Relaxed structures from a DFT study of an adlayer of Cp on Si-terminated tetragonal MoSi2(112)

They can include metastable forms and reference structures, such as a clean host or a free molecule. Learned potentials proposed many of the starting structures, and made any amorphous part.

A slab (C25H25Mo32Si80), relaxed in rev-vdW-DF2 with the first 64 atoms held:
162
Lattice="12.8556 0 0 -0.0108 12.8556 0 0 0 27.5" pbc="T T F"
Si 0.033 0.033 6
Si 6.461 0.033 6
Si 3.244 3.247 6
Si 9.672 3.247 6
Si 0.028 6.461 6
Si 6.456 6.461 6
Si 3.239 9.675 6
Si 9.667 9.675 6
Si 4.03 0.817 6.673
Si 10.458 0.817 6.673
Si 0.814 4.031 6.673
Si 7.242 4.031 6.673
Si 4.025 7.245 6.673
Si 10.453 7.245 6.673
Si 0.808 10.459 6.673
Si 7.236 10.459 6.673
Mo 1.63 1.631 7.321
Mo 8.058 1.631 7.321
Mo 4.841 4.845 7.321
Mo 11.269 4.845 7.321
Mo 1.624 8.059 7.321
Mo 8.052 8.059 7.321
Mo 4.836 11.273 7.321
Mo 11.263 11.273 7.321
Si 5.657 2.445 7.968
Si 12.085 2.445 7.968
Si 2.44 5.659 7.968
Si 8.868 5.659 7.968
Si 5.652 8.873 7.968
Si 12.079 8.873 7.968
Si 2.435 12.087 7.968
Si 8.863 12.087 7.968
Si 0.015 0.015 8.641
Si 6.443 0.015 8.641
Si 3.226 3.229 8.641
Si 9.654 3.229 8.641
Si 0.01 6.443 8.641
Si 6.438 6.443 8.641
Si 3.221 9.657 8.641
Si 9.649 9.657 8.641
Mo 4.042 0.829 9.289
Mo 10.47 0.829 9.289
Mo 0.826 4.043 9.289
Mo 7.253 4.043 9.289
Mo 4.037 7.257 9.289
Mo 10.465 7.257 9.289
Mo 0.82 10.471 9.289
Mo 7.248 10.471 9.289
Si 1.642 1.643 9.937
Si 8.069 1.643 9.937
Si 4.853 4.857 9.937
Si 11.281 4.857 9.937
Si 1.636 8.071 9.937
Si 8.064 8.071 9.937
Si 4.847 11.285 9.937
Si 11.275 11.285 9.937
Si 5.639 2.427 10.609
Si 12.066 2.427 10.609
Si 2.422 5.641 10.609
Si 8.85 5.641 10.609
Si 5.633 8.855 10.609
Si 12.061 8.855 10.609
Si 2.417 12.069 10.609
Si 8.845 12.069 10.609
Mo 0.011 6.449 11.243
Mo 0.002 0.002 11.286
Mo 6.447 0.022 11.251
Mo 3.229 3.232 11.267
Mo 9.644 3.236 11.255
Mo 6.442 6.447 11.267
Mo 3.23 9.648 11.258
Mo 9.651 9.662 11.257
Si 10.456 7.233 11.847
Si 7.227 10.456 11.846
Si 4.034 0.821 11.87
Si 10.454 0.811 11.87
Si 0.817 4.027 11.869
Si 7.24 4.029 11.864
Si 4.019 7.243 11.863
Si 0.801 10.458 11.871
Si 8.054 1.649 12.745
Si 1.651 1.659 12.673
Si 1.649 8.06 12.748
Si 8.045 8.063 12.712
Si 11.262 11.273 12.689
Si 4.835 4.842 12.756
Si 11.279 4.836 12.761
Si 4.822 11.291 12.761
Mo 5.637 2.424 13.146
Mo 12.052 2.406 13.111
Mo 2.409 5.636 13.134
Mo 12.056 8.829 13.147
Mo 2.398 12.06 13.111
Mo 8.812 12.065 13.147
Mo 8.838 5.627 13.17
Mo 5.615 8.839 13.179
Si 6.438 6.442 13.849
Si 0.046 6.479 13.824
Si 6.427 0.079 13.858
Si 9.67 3.239 13.863
Si 3.234 3.28 13.884
Si 3.232 9.675 13.867
Si 9.674 9.721 13.86
Si 0.244 0.248 13.992
Si 10.321 7.316 14.296
Si 7.17 10.459 14.297
Si 10.402 0.777 14.426
Si 0.784 10.403 14.425
Si 3.928 0.845 14.456
Si 7.195 3.997 14.48
Si 0.623 4.117 14.47
Si 3.987 7.168 14.477
C 12.649 12.655 15.838
C 11.163 0.07 16.128
C 0.08 11.161 16.128
H 4.6 11.279 16.254
H 0.463 0.472 16.411
C 3.917 0.592 16.408
H 12.173 3.528 16.407
C 7.392 4.017 16.449
C 0.282 4.061 16.417
C 3.865 7.18 16.442
H 1.734 7.99 16.458
C 11.599 10.634 16.539
C 10.638 11.584 16.536
H 2.845 0.42 16.603
H 8.071 1.845 16.571
C 8.314 2.893 16.743
H 3.651 6.121 16.659
C 2.773 8.14 16.749
C 4.781 12.274 16.657
H 6.352 3.905 16.792
H 7.763 6.236 16.808
H 12.382 6.173 16.821
H 11.433 9.586 16.8
H 9.591 11.408 16.793
H 11.005 0.836 16.907
H 1.683 2.327 16.892
C 8.133 5.217 16.888
H 0.854 11.007 16.9
C 1.39 3.352 17.104
C 0.246 5.393 17.067
H 6.045 7.317 17.072
C 5.058 7.769 17.083
C 4.548 1.69 17.173
H 4.153 2.703 17.217
C 9.481 3.406 17.247
C 9.37 4.844 17.334
C 3.303 9.195 17.44
C 5.828 12.671 17.441
H 10.356 2.831 17.547
C 4.717 8.964 17.648
H 10.156 5.51 17.687
C 5.68 1.217 17.769
H 2.764 10.078 17.784
H 6.658 12.042 17.766
C 1.963 4.2 18.007
C 1.249 5.463 17.988
H 5.39 9.647 18.165
H 6.369 1.795 18.383
H 1.495 6.325 18.606
H 2.809 3.974 18.655

A slab (C30H30Mo32Si80), relaxed in rev-vdW-DF2 with the first 64 atoms held:
172
Lattice="12.8556 0 0 -0.0108 12.8556 0 0 0 27.5" pbc="T T F"
Si 0.033 0.033 6
Si 6.461 0.033 6
Si 3.244 3.247 6
Si 9.672 3.247 6
Si 0.028 6.461 6
Si 6.456 6.461 6
Si 3.239 9.675 6
Si 9.667 9.675 6
Si 4.03 0.817 6.673
Si 10.458 0.817 6.673
Si 0.814 4.031 6.673
Si 7.242 4.031 6.673
Si 4.025 7.245 6.673
Si 10.453 7.245 6.673
Si 0.808 10.459 6.673
Si 7.236 10.459 6.673
Mo 1.63 1.631 7.321
Mo 8.058 1.631 7.321
Mo 4.841 4.845 7.321
Mo 11.269 4.845 7.321
Mo 1.624 8.059 7.321
Mo 8.052 8.059 7.321
Mo 4.836 11.273 7.321
Mo 11.263 11.273 7.321
Si 5.657 2.445 7.968
Si 12.085 2.445 7.968
Si 2.44 5.659 7.968
Si 8.868 5.659 7.968
Si 5.652 8.873 7.968
Si 12.079 8.873 7.968
Si 2.435 12.087 7.968
Si 8.863 12.087 7.968
Si 0.015 0.015 8.641
Si 6.443 0.015 8.641
Si 3.226 3.229 8.641
Si 9.654 3.229 8.641
Si 0.01 6.443 8.641
Si 6.438 6.443 8.641
Si 3.221 9.657 8.641
Si 9.649 9.657 8.641
Mo 4.042 0.829 9.289
Mo 10.47 0.829 9.289
Mo 0.826 4.043 9.289
Mo 7.253 4.043 9.289
Mo 4.037 7.257 9.289
Mo 10.465 7.257 9.289
Mo 0.82 10.471 9.289
Mo 7.248 10.471 9.289
Si 1.642 1.643 9.937
Si 8.069 1.643 9.937
Si 4.853 4.857 9.937
Si 11.281 4.857 9.937
Si 1.636 8.071 9.937
Si 8.064 8.071 9.937
Si 4.847 11.285 9.937
Si 11.275 11.285 9.937
Si 5.639 2.427 10.609
Si 12.066 2.427 10.609
Si 2.422 5.641 10.609
Si 8.85 5.641 10.609
Si 5.633 8.855 10.609
Si 12.061 8.855 10.609
Si 2.417 12.069 10.609
Si 8.845 12.069 10.609
Mo 0.021 0.023 11.21
Mo 3.224 3.233 11.236
Mo 0.012 6.451 11.197
Mo 3.222 9.655 11.235
Mo 6.445 0.015 11.262
Mo 9.648 3.226 11.26
Mo 6.439 6.444 11.265
Mo 9.654 9.651 11.273
Si 4.034 0.799 11.88
Si 10.473 0.815 11.913
Si 7.229 4.017 11.881
Si 0.774 4.098 11.919
Si 4.036 7.221 11.892
Si 10.507 7.21 11.903
Si 0.771 10.519 11.914
Si 7.236 10.457 11.88
Si 1.613 8.06 12.49
Si 1.604 1.624 12.594
Si 11.232 4.808 12.619
Si 11.293 11.244 12.749
Si 4.846 11.294 12.748
Si 8.089 1.63 12.817
Si 4.84 4.868 12.771
Si 8.059 8.056 12.761
Mo 5.613 2.415 13.131
Mo 12.056 2.428 13.133
Mo 8.837 5.631 13.134
Mo 5.619 8.845 13.135
Mo 2.406 12.047 13.129
Mo 8.857 12.037 13.143
Mo 2.386 5.635 13.164
Mo 12.07 8.814 13.168
Si 3.296 3.289 13.803
Si 3.291 9.73 13.798
Si 6.469 0.081 13.869
Si 9.732 3.268 13.874
Si 6.454 6.495 13.883
Si 9.649 9.681 13.861
Si 10.922 0.432 14.426
Si 0.585 0.452 14.505
Si 3.736 0.916 14.478
Si 0.954 3.671 14.501
Si 7.205 3.99 14.468
Si 0.723 7.144 14.526
Si 10.358 7.31 14.459
Si 3.766 7.357 14.513
Si 0.916 10.212 14.533
Si 7.079 10.514 14.475
C 1.382 1.314 16.114
H 11.059 4.811 16.104
H 9.363 0.228 16.244
H 4.781 4.718 16.194
C 1.484 7.904 16.163
H 4.731 11.304 16.23
C 10.455 0.346 16.338
C 2.925 1.125 16.277
C 1.166 2.849 16.289
C 3.015 7.683 16.329
C 1.262 9.434 16.336
C 6.902 3.91 16.43
H 9.201 6.724 16.448
C 10.282 6.945 16.377
C 6.835 10.461 16.446
H 11.079 11.012 16.47
H 6.698 2.833 16.552
C 5.763 4.838 16.648
H 6.622 9.392 16.599
C 11.124 5.749 16.656
C 5.725 11.423 16.654
H 3.174 0.199 16.819
H 0.231 3.07 16.829
H 3.246 6.775 16.913
C 3.487 8.95 16.945
H 0.357 9.654 16.928
C 2.532 9.906 16.944
C 11.132 12.011 16.904
H 0.888 0.806 16.959
C 3.373 2.373 16.95
C 2.409 3.319 16.953
H 0.961 7.379 16.978
H 10.504 2.478 17.128
C 10.843 1.45 17.241
C 7.956 11.027 17.216
H 4.391 2.526 17.313
H 2.54 4.342 17.316
C 7.987 4.463 17.264
H 4.509 9.098 17.297
H 8.932 10.562 17.309
H 2.676 10.93 17.296
H 8.971 4.013 17.369
C 10.729 7.942 17.372
C 6.191 12.47 17.405
C 6.179 5.852 17.469
H 10.305 8.939 17.477
H 5.634 0.499 17.691
C 11.953 6.033 17.704
H 5.581 6.709 17.782
C 7.569 12.22 17.762
C 7.551 5.613 17.859
C 11.844 12.394 18.005
H 12.69 5.356 18.138
C 11.654 0.96 18.224
C 11.701 7.389 18.154
H 8.206 0.027 18.359
H 8.137 6.255 18.518
H 12.475 11.749 18.618
H 12.102 1.535 19.035
H 12.217 7.879 18.98

A slab (C30H30Mo32Si80), relaxed in rev-vdW-DF2 with the first 64 atoms held:
172
Lattice="12.8556 0 0 -0.0108 12.8556 0 0 0 27.5" pbc="T T F"
Si 0.033 0.033 6
Si 6.461 0.033 6
Si 3.244 3.247 6
Si 9.672 3.247 6
Si 0.028 6.461 6
Si 6.456 6.461 6
Si 3.239 9.675 6
Si 9.667 9.675 6
Si 4.03 0.817 6.673
Si 10.458 0.817 6.673
Si 0.814 4.031 6.673
Si 7.242 4.031 6.673
Si 4.025 7.245 6.673
Si 10.453 7.245 6.673
Si 0.808 10.459 6.673
Si 7.236 10.459 6.673
Mo 1.63 1.631 7.321
Mo 8.058 1.631 7.321
Mo 4.841 4.845 7.321
Mo 11.269 4.845 7.321
Mo 1.624 8.059 7.321
Mo 8.052 8.059 7.321
Mo 4.836 11.273 7.321
Mo 11.263 11.273 7.321
Si 5.657 2.445 7.968
Si 12.085 2.445 7.968
Si 2.44 5.659 7.968
Si 8.868 5.659 7.968
Si 5.652 8.873 7.968
Si 12.079 8.873 7.968
Si 2.435 12.087 7.968
Si 8.863 12.087 7.968
Si 0.015 0.015 8.641
Si 6.443 0.015 8.641
Si 3.226 3.229 8.641
Si 9.654 3.229 8.641
Si 0.01 6.443 8.641
Si 6.438 6.443 8.641
Si 3.221 9.657 8.641
Si 9.649 9.657 8.641
Mo 4.042 0.829 9.289
Mo 10.47 0.829 9.289
Mo 0.826 4.043 9.289
Mo 7.253 4.043 9.289
Mo 4.037 7.257 9.289
Mo 10.465 7.257 9.289
Mo 0.82 10.471 9.289
Mo 7.248 10.471 9.289
Si 1.642 1.643 9.937
Si 8.069 1.643 9.937
Si 4.853 4.857 9.937
Si 11.281 4.857 9.937
Si 1.636 8.071 9.937
Si 8.064 8.071 9.937
Si 4.847 11.285 9.937
Si 11.275 11.285 9.937
Si 5.639 2.427 10.609
Si 12.066 2.427 10.609
Si 2.422 5.641 10.609
Si 8.85 5.641 10.609
Si 5.633 8.855 10.609
Si 12.061 8.855 10.609
Si 2.417 12.069 10.609
Si 8.845 12.069 10.609
Mo 0.015 0.024 11.243
Mo 3.226 3.227 11.245
Mo 0.009 6.452 11.243
Mo 3.221 9.654 11.245
Mo 6.441 0.015 11.261
Mo 9.661 3.228 11.268
Mo 6.435 6.443 11.261
Mo 9.655 9.656 11.268
Si 0.803 4.025 11.836
Si 0.798 10.453 11.836
Si 4.028 0.813 11.861
Si 10.457 0.814 11.865
Si 7.235 4.033 11.871
Si 4.022 7.24 11.861
Si 10.451 7.241 11.865
Si 7.23 10.461 11.871
Si 1.647 1.619 12.737
Si 8.053 1.631 12.747
Si 1.641 8.047 12.737
Si 8.047 8.059 12.747
Si 4.845 4.846 12.765
Si 11.266 4.861 12.76
Si 4.84 11.274 12.764
Si 11.26 11.288 12.76
Mo 5.632 2.419 13.134
Mo 2.402 5.617 13.131
Mo 8.84 5.642 13.144
Mo 5.627 8.847 13.134
Mo 2.397 12.044 13.132
Mo 8.834 12.07 13.144
Mo 12.053 2.411 13.17
Mo 12.047 8.838 13.17
Si 0.029 0.041 13.849
Si 3.277 3.221 13.832
Si 0.024 6.469 13.849
Si 3.272 9.649 13.832
Si 6.463 0.04 13.86
Si 9.66 3.249 13.864
Si 6.457 6.468 13.86
Si 9.655 9.677 13.863
Si 0.818 3.978 14.281
Si 0.811 10.407 14.281
Si 4.004 0.75 14.455
Si 10.428 0.765 14.479
Si 7.222 3.983 14.47
Si 3.996 7.181 14.455
Si 10.423 7.193 14.479
Si 7.217 10.41 14.469
H 2.465 1.039 16.235
H 2.458 7.47 16.235
C 3.523 0.74 16.355
C 10.701 0.73 16.442
C 7.041 4.052 16.408
C 3.515 7.164 16.355
C 10.692 7.159 16.442
C 7.032 10.48 16.408
H 5.946 4.175 16.483
H 3.22 4.908 16.544
H 11.295 4.967 16.455
H 5.938 10.613 16.48
H 11.287 11.391 16.453
H 3.231 11.339 16.558
C 11.579 12.421 16.648
C 11.584 5.998 16.651
H 9.673 0.654 16.821
H 7.203 1.814 16.761
H 9.664 7.082 16.819
H 7.172 8.241 16.759
C 11.506 1.886 16.872
H 11.141 2.91 16.877
C 3.687 5.808 16.945
H 7.633 6.19 16.88
C 11.494 8.318 16.873
H 11.125 9.34 16.878
H 7.642 12.612 16.883
C 7.575 2.805 17.01
C 7.553 9.228 17.01
C 3.693 12.244 16.952
C 12.808 0.016 17.092
H 4.386 2.71 17.094
C 7.802 5.133 17.072
C 12.801 6.452 17.096
H 4.389 9.126 17.107
C 7.801 11.553 17.073
C 12.753 1.455 17.232
C 4.312 1.633 17.233
C 12.741 7.89 17.236
C 4.306 8.049 17.239
H 0.819 5.836 17.312
H 0.814 12.254 17.307
H 0.722 2.085 17.568
H 0.708 8.522 17.575
C 8.553 3.133 17.902
C 8.694 4.578 17.941
C 8.532 9.546 17.904
C 8.687 10.99 17.944
C 4.516 5.904 18.023
C 4.524 12.35 18.027
C 4.915 0.885 18.199
C 4.904 7.292 18.203
H 9.142 2.437 18.498
H 9.113 8.844 18.501
H 9.408 5.117 18.564
H 9.404 11.522 18.569
H 4.852 5.079 18.651
H 4.867 11.53 18.659
H 5.587 1.258 18.972
H 5.575 7.657 18.979

A slab (C30H30Mo32Si80), relaxed in rev-vdW-DF2 with the first 64 atoms held:
172
Lattice="12.8556 0 0 -0.0108 12.8556 0 0 0 27.5" pbc="T T F"
Si 0.033 0.033 6
Si 6.461 0.033 6
Si 3.244 3.247 6
Si 9.672 3.247 6
Si 0.028 6.461 6
Si 6.456 6.461 6
Si 3.239 9.675 6
Si 9.667 9.675 6
Si 4.03 0.817 6.673
Si 10.458 0.817 6.673
Si 0.814 4.031 6.673
Si 7.242 4.031 6.673
Si 4.025 7.245 6.673
Si 10.453 7.245 6.673
Si 0.808 10.459 6.673
Si 7.236 10.459 6.673
Mo 1.63 1.631 7.321
Mo 8.058 1.631 7.321
Mo 4.841 4.845 7.321
Mo 11.269 4.845 7.321
Mo 1.624 8.059 7.321
Mo 8.052 8.059 7.321
Mo 4.836 11.273 7.321
Mo 11.263 11.273 7.321
Si 5.657 2.445 7.968
Si 12.085 2.445 7.968
Si 2.44 5.659 7.968
Si 8.868 5.659 7.968
Si 5.652 8.873 7.968
Si 12.079 8.873 7.968
Si 2.435 12.087 7.968
Si 8.863 12.087 7.968
Si 0.015 0.015 8.641
Si 6.443 0.015 8.641
Si 3.226 3.229 8.641
Si 9.654 3.229 8.641
Si 0.01 6.443 8.641
Si 6.438 6.443 8.641
Si 3.221 9.657 8.641
Si 9.649 9.657 8.641
Mo 4.042 0.829 9.289
Mo 10.47 0.829 9.289
Mo 0.826 4.043 9.289
Mo 7.253 4.043 9.289
Mo 4.037 7.257 9.289
Mo 10.465 7.257 9.289
Mo 0.82 10.471 9.289
Mo 7.248 10.471 9.289
Si 1.642 1.643 9.937
Si 8.069 1.643 9.937
Si 4.853 4.857 9.937
Si 11.281 4.857 9.937
Si 1.636 8.071 9.937
Si 8.064 8.071 9.937
Si 4.847 11.285 9.937
Si 11.275 11.285 9.937
Si 5.639 2.427 10.609
Si 12.066 2.427 10.609
Si 2.422 5.641 10.609
Si 8.85 5.641 10.609
Si 5.633 8.855 10.609
Si 12.061 8.855 10.609
Si 2.417 12.069 10.609
Si 8.845 12.069 10.609
Mo 0.02 0.018 11.21
Mo 3.225 3.238 11.229
Mo 6.439 6.444 11.243
Mo 3.223 9.657 11.239
Mo 6.443 0.009 11.264
Mo 9.649 3.227 11.258
Mo 0.017 6.445 11.261
Mo 9.649 9.656 11.265
Si 4.011 7.236 11.84
Si 4.037 0.8 11.879
Si 10.477 0.812 11.908
Si 0.798 4.041 11.868
Si 7.237 4.011 11.875
Si 10.449 7.24 11.87
Si 0.792 10.494 11.895
Si 7.238 10.455 11.871
Si 1.602 1.606 12.614
Si 4.873 4.85 12.728
Si 11.268 11.267 12.702
Si 8.077 1.615 12.791
Si 11.274 4.847 12.793
Si 1.617 8.089 12.753
Si 8.054 8.061 12.773
Si 4.835 11.279 12.768
Mo 5.613 2.41 13.136
Mo 12.05 2.425 13.116
Mo 8.838 5.631 13.126
Mo 5.609 8.829 13.135
Mo 12.049 8.863 13.146
Mo 2.401 12.048 13.128
Mo 2.401 5.611 13.18
Mo 8.858 12.036 13.152
Si 3.289 3.281 13.789
Si 6.492 6.443 13.849
Si 3.22 9.709 13.835
Si 6.465 0.07 13.877
Si 9.698 3.235 13.854
Si 0.044 6.468 13.856
Si 9.668 9.662 13.861
Si 4.013 7.19 14.282
Si 0.488 0.45 14.515
Si 10.799 0.536 14.463
Si 3.682 0.936 14.479
Si 0.913 3.702 14.46
Si 7.215 3.976 14.478
Si 10.448 7.184 14.456
Si 7.122 10.465 14.452
Si 0.715 10.554 14.499
H 1.396 7.891 15.951
C 1.319 1.355 16.099
H 4.736 4.643 16.124
H 9.201 0.506 16.24
C 1.126 2.9 16.244
H 11.136 4.796 16.214
H 4.678 11.109 16.175
C 2.858 1.15 16.272
C 10.293 0.619 16.364
C 6.9 3.985 16.439
C 10.371 6.939 16.397
C 0.856 10.061 16.417
C 6.803 10.318 16.407
H 9.294 6.743 16.521
C 1.662 8.813 16.463
H 6.604 9.241 16.521
H 6.763 2.907 16.629
C 5.7 4.849 16.584
C 5.67 11.252 16.598
C 11.251 5.775 16.678
H 12.648 9.912 16.66
H 3.096 0.217 16.806
H 0.196 3.136 16.785
H 10.84 11.308 16.786
C 3.319 2.398 16.931
H 10.359 2.826 16.904
C 2.373 3.362 16.908
H 0.808 0.899 16.964
C 10.904 12.347 17.105
C 10.659 1.812 17.16
C 10.917 8.016 17.247
C 7.9 10.901 17.197
H 4.337 2.536 17.301
H 2.518 4.389 17.252
C 7.932 4.661 17.251
C 6.035 5.939 17.341
C 2.748 9.018 17.27
H 10.485 9.013 17.32
H 8.878 10.444 17.312
C 1.577 10.982 17.323
H 8.938 4.281 17.411
C 6.106 12.309 17.357
H 3.531 8.289 17.481
H 5.524 0.326 17.635
C 12.224 6.163 17.558
H 5.376 6.772 17.587
H 1.227 11.976 17.58
C 7.484 12.09 17.73
C 7.412 5.817 17.763
C 2.691 10.361 17.808
H 0.184 5.54 17.928
C 12.006 7.547 17.923
C 11.395 1.424 18.24
C 11.551 12.837 18.201
H 8.089 12.767 18.333
H 7.941 6.535 18.391
H 3.424 10.792 18.488
H 12.633 8.114 18.61
H 12.109 12.252 18.932
H 11.805 2.081 19.008

A slab (C30H30Mo32Si80), relaxed in rev-vdW-DF2 with the first 64 atoms held:
172
Lattice="12.8556 0 0 -0.0108 12.8556 0 0 0 27.5" pbc="T T F"
Si 0.033 0.033 6
Si 6.461 0.033 6
Si 3.244 3.247 6
Si 9.672 3.247 6
Si 0.028 6.461 6
Si 6.456 6.461 6
Si 3.239 9.675 6
Si 9.667 9.675 6
Si 4.03 0.817 6.673
Si 10.458 0.817 6.673
Si 0.814 4.031 6.673
Si 7.242 4.031 6.673
Si 4.025 7.245 6.673
Si 10.453 7.245 6.673
Si 0.808 10.459 6.673
Si 7.236 10.459 6.673
Mo 1.63 1.631 7.321
Mo 8.058 1.631 7.321
Mo 4.841 4.845 7.321
Mo 11.269 4.845 7.321
Mo 1.624 8.059 7.321
Mo 8.052 8.059 7.321
Mo 4.836 11.273 7.321
Mo 11.263 11.273 7.321
Si 5.657 2.445 7.968
Si 12.085 2.445 7.968
Si 2.44 5.659 7.968
Si 8.868 5.659 7.968
Si 5.652 8.873 7.968
Si 12.079 8.873 7.968
Si 2.435 12.087 7.968
Si 8.863 12.087 7.968
Si 0.015 0.015 8.641
Si 6.443 0.015 8.641
Si 3.226 3.229 8.641
Si 9.654 3.229 8.641
Si 0.01 6.443 8.641
Si 6.438 6.443 8.641
Si 3.221 9.657 8.641
Si 9.649 9.657 8.641
Mo 4.042 0.829 9.289
Mo 10.47 0.829 9.289
Mo 0.826 4.043 9.289
Mo 7.253 4.043 9.289
Mo 4.037 7.257 9.289
Mo 10.465 7.257 9.289
Mo 0.82 10.471 9.289
Mo 7.248 10.471 9.289
Si 1.642 1.643 9.937
Si 8.069 1.643 9.937
Si 4.853 4.857 9.937
Si 11.281 4.857 9.937
Si 1.636 8.071 9.937
Si 8.064 8.071 9.937
Si 4.847 11.285 9.937
Si 11.275 11.285 9.937
Si 5.639 2.427 10.609
Si 12.066 2.427 10.609
Si 2.422 5.641 10.609
Si 8.85 5.641 10.609
Si 5.633 8.855 10.609
Si 12.061 8.855 10.609
Si 2.417 12.069 10.609
Si 8.845 12.069 10.609
Mo 3.228 3.234 11.249
Mo 9.652 9.655 11.25
Mo 0.003 0.026 11.258
Mo 6.439 0.017 11.261
Mo 9.66 3.226 11.265
Mo 0.016 6.447 11.258
Mo 6.436 6.435 11.254
Mo 3.212 9.643 11.284
Si 0.81 4.022 11.85
Si 4.03 0.819 11.87
Si 10.453 0.82 11.865
Si 7.238 4.025 11.866
Si 4.023 7.244 11.877
Si 10.45 7.24 11.869
Si 0.808 10.451 11.879
Si 7.238 10.458 11.875
Si 4.86 4.842 12.747
Si 1.623 8.054 12.685
Si 4.856 11.299 12.657
Si 11.255 11.289 12.732
Si 1.638 1.625 12.763
Si 8.059 1.634 12.769
Si 11.26 4.864 12.75
Si 8.057 8.058 12.775
Mo 5.626 2.422 13.132
Mo 8.844 5.631 13.133
Mo 5.626 8.847 13.122
Mo 12.041 8.86 13.131
Mo 2.405 12.053 13.106
Mo 8.84 12.057 13.12
Mo 12.049 2.416 13.184
Mo 2.416 5.611 13.152
Si 3.264 3.233 13.844
Si 9.668 9.69 13.829
Si 0.024 0.02 13.853
Si 6.47 0.044 13.86
Si 9.651 3.249 13.862
Si 0.025 6.527 13.867
Si 6.464 6.463 13.859
Si 3.458 9.895 13.976
Si 0.72 4.07 14.301
Si 4.004 7.189 14.427
Si 0.745 10.433 14.44
Si 3.946 0.81 14.475
Si 10.394 0.759 14.477
Si 7.179 4.013 14.468
Si 10.42 7.232 14.474
Si 7.208 10.412 14.488
C 3.04 9.457 15.818
H 1.399 1.166 16.116
C 3.306 7.961 16.11
C 1.555 9.748 16.123
H 4.763 4.725 16.265
H 11.148 4.894 16.328
C 10.3 0.648 16.434
C 3.62 0.711 16.426
C 6.893 3.919 16.409
H 9.122 6.649 16.359
C 10.182 6.965 16.393
H 3.739 10.113 16.365
C 7.479 10.429 16.45
H 6.653 2.849 16.518
C 1.964 7.45 16.515
C 1.02 8.415 16.519
H 8.571 10.55 16.515
H 10.775 11.263 16.466
H 9.209 0.614 16.598
C 2.337 1.442 16.595
H 3.57 12.474 16.573
C 5.756 4.832 16.699
H 1.777 6.402 16.764
H 12.83 8.262 16.774
C 11.026 12.265 16.815
H 6.904 12.589 16.831
C 11.046 5.841 16.858
H 4.087 7.807 16.873
H 7.271 8.201 16.887
H 1.405 10.524 16.895
H 10.738 2.779 17.111
C 6.931 9.213 17.096
C 6.715 11.542 17.056
C 11.014 1.728 17.152
C 4.567 1.441 17.294
H 8.971 3.956 17.338
C 7.986 4.411 17.275
C 2.551 2.518 17.411
C 10.379 8.018 17.422
H 9.869 8.979 17.426
H 5.599 1.149 17.465
C 6.172 5.769 17.602
C 12.07 12.613 17.624
H 1.807 3.267 17.685
C 12.062 1.19 17.838
C 3.928 2.509 17.855
C 5.927 9.584 17.942
C 5.789 11.029 17.918
C 7.552 5.507 17.962
C 11.652 6.204 18.023
H 5.568 6.58 18.005
H 12.808 11.93 18.045
H 12.786 1.736 18.439
C 11.223 7.546 18.382
H 4.379 3.245 18.517
H 5.072 11.601 18.507
H 12.347 5.595 18.602
H 5.314 8.918 18.55
H 8.143 6.1 18.661
H 11.543 8.085 19.273
